Relaxed structures from a DFT study of a free-standing (111) film of 5 cation layers cut from non-polar orthorhombic (Pbcn) HfO2; indexed on a 4.9 × 5.7 × 5.2 Å cell, bare

They can include metastable forms, forms that only their symmetry keeps from distorting, and reference structures, such as a clean host or a free molecule. Many lattices were held, and may come from another functional. Learned potentials proposed many of the starting structures, and made any amorphous part.

A film (20 Hf and 40 O atoms), relaxed in r2SCAN+rVV10:
60
Lattice="7.1478 0 0 -3.3584 6.7313 0 0 0 28.4" pbc="T T F"
O 6.003 1.692 6.998
O 1.675 1.467 7.283
O 0.537 6.152 7.357
O 3.777 5.706 7.833
Hf 0.27 2.699 7.968
Hf -1.32 6.375 7.973
O -1.267 4.196 8.127
Hf 5.483 0.22 8.185
Hf 3.94 3.689 8.49
O 1.903 3.813 8.852
O 4.121 1.747 9.06
O -0.196 1.487 9.45
O -1.137 6.512 9.956
O 1.703 6.299 10.225
O 4.015 4.259 10.4
Hf 3.704 1.048 10.927
Hf 1.939 4.423 10.896
O -0.027 3.864 11.036
O 2.101 2.283 11.298
Hf 0.116 1.721 11.423
Hf -1.565 5.13 11.441
O 5.247 1.908 11.925
O -3.006 6.564 12.112
O -0.167 6.377 12.407
O 2.256 4.611 12.934
O -2.076 4.409 13.302
O 0.19 2.361 13.472
Hf 5.337 2.513 13.982
Hf 3.634 5.872 14.004
O 3.338 1.979 14.067
O 5.432 0.394 14.333
Hf 1.778 3.232 14.397
Hf 0.074 6.591 14.419
O 1.432 0.011 14.929
O 0.34 4.694 15.099
O 3.155 4.493 15.466
O 5.578 2.727 15.994
O 1.27 2.539 16.289
O 3.523 0.464 16.475
Hf 1.506 0.651 16.978
Hf -0.172 3.973 16.96
O 6.669 0.089 17.103
O -1.709 5.24 17.364
Hf 5.066 1.324 17.474
Hf 3.473 4.68 17.505
O 1.397 4.844 18.001
O 3.708 2.804 18.175
O -0.599 2.591 18.444
O 1.817 0.885 18.951
O 4.649 0.625 19.341
O 3.508 5.29 19.549
Hf 1.472 5.414 19.911
Hf 3.287 2.153 20.215
O -0.47 4.906 20.273
Hf -0.416 2.726 20.428
Hf -2.005 6.404 20.432
O 1.634 3.397 20.568
O 4.875 2.951 21.043
O -0.053 0.904 21.118
O 2.768 0.679 21.402

A film (20 Hf and 40 O atoms), relaxed in r2SCAN+rVV10:
60
Lattice="7.1478 0 0 -3.3584 6.7313 0 0 0 28.2" pbc="T T F"
O 1.322 1.568 7.009
O 5.517 2.19 7.121
O 0.397 6.36 7.182
O 3.683 5.779 7.646
Hf 0.192 2.897 7.922
Hf -1.471 6.57 7.865
Hf 5.356 0.344 8.04
O -1.246 4.465 8.145
Hf 4.048 3.642 8.193
O 1.934 3.814 8.625
O 3.904 1.747 8.963
O -0.246 1.517 9.265
O -1.267 6.641 9.856
O 1.632 6.324 9.989
O 4.021 4.231 10.166
Hf 1.981 4.445 10.663
Hf 3.657 1.075 10.832
O -0.005 3.865 10.757
Hf 0.136 1.704 11.242
O 2.09 2.338 11.188
Hf -1.571 5.097 11.195
O 5.271 1.911 11.73
O -3.042 6.538 11.905
O -0.176 6.33 12.221
O 2.243 4.625 12.727
O -2.08 4.394 13.071
O 0.188 2.35 13.272
O 3.346 1.952 13.831
Hf 5.34 2.513 13.786
Hf 3.641 5.86 13.798
O 5.443 0.387 14.14
Hf 1.792 3.219 14.167
Hf 0.092 6.561 14.222
O -1.911 6.72 14.722
O 0.348 4.666 14.895
O 3.175 4.459 15.25
O 5.585 2.711 15.797
O 1.287 2.516 16.068
O 3.536 0.444 16.27
Hf 1.519 0.633 16.767
Hf -0.15 3.946 16.757
O 6.686 0.058 16.89
O -1.688 5.217 17.157
Hf 5.084 1.295 17.267
Hf 3.498 4.649 17.291
O 1.421 4.816 17.791
O 3.73 2.776 17.972
O -0.573 2.556 18.236
O 1.838 0.861 18.742
O 4.671 0.595 19.133
O 3.531 5.259 19.337
Hf 1.496 5.384 19.702
Hf 3.31 2.123 20.009
O -0.447 4.874 20.056
Hf -0.391 2.693 20.22
Hf -1.982 6.372 20.217
O 1.658 3.368 20.363
O 4.9 2.919 20.836
O -0.028 0.871 20.909
O 2.792 0.645 21.191

A film (20 Hf and 40 O atoms), relaxed in r2SCAN+rVV10:
60
Lattice="7.1478 0 0 -3.3584 6.7313 0 0 0 27.9" pbc="T T F"
O 1.277 1.614 6.985
O 5.474 2.242 7.098
O 0.349 6.401 7.152
O 3.645 5.814 7.61
Hf -1.518 6.616 7.839
Hf 0.152 2.941 7.912
Hf 5.314 0.382 8.005
Hf 4.01 3.676 8.163
O -1.285 4.509 8.15
O 1.901 3.848 8.598
O 3.868 1.779 8.936
O -0.284 1.537 9.231
O -1.321 6.698 9.834
O 1.595 6.354 9.946
O 3.979 4.258 10.14
Hf 1.944 4.483 10.638
O -0.033 3.878 10.709
Hf 3.632 1.11 10.807
Hf -1.597 5.12 11.142
Hf 0.127 1.707 11.205
O 2.07 2.376 11.174
O 5.262 1.922 11.689
O -3.065 6.549 11.887
O -0.18 6.332 12.164
O 2.214 4.664 12.703
O -2.087 4.416 13.019
O 0.169 2.36 13.232
Hf 5.321 2.539 13.734
O 3.34 1.942 13.759
Hf 3.63 5.866 13.787
O 5.438 0.407 14.141
Hf 1.79 3.214 14.113
Hf 0.099 6.541 14.165
O -1.897 6.72 14.668
O 0.359 4.664 14.88
O 3.206 4.416 15.196
O 5.6 2.748 15.735
O 1.336 2.53 16.013
O 3.515 0.427 16.21
Hf 1.502 0.642 16.694
O 3.349 6.705 16.726
Hf -0.132 3.96 16.757
Hf 5.146 1.239 17.092
O -1.696 5.201 17.189
Hf 3.475 4.598 17.261
O 1.44 4.823 17.758
O 3.824 2.726 17.953
O -0.408 2.382 18.065
O 1.914 0.811 18.669
O 4.909 0.57 18.963
O 3.517 5.233 19.301
O -0.445 4.571 19.748
Hf 1.408 5.404 19.735
Hf 3.464 1.966 19.894
Hf -1.881 6.139 19.988
Hf -0.211 2.463 20.06
O 1.773 3.266 20.288
O 5.07 2.68 20.748
O 3.304 0.106 20.801
O 0.352 0.735 20.915
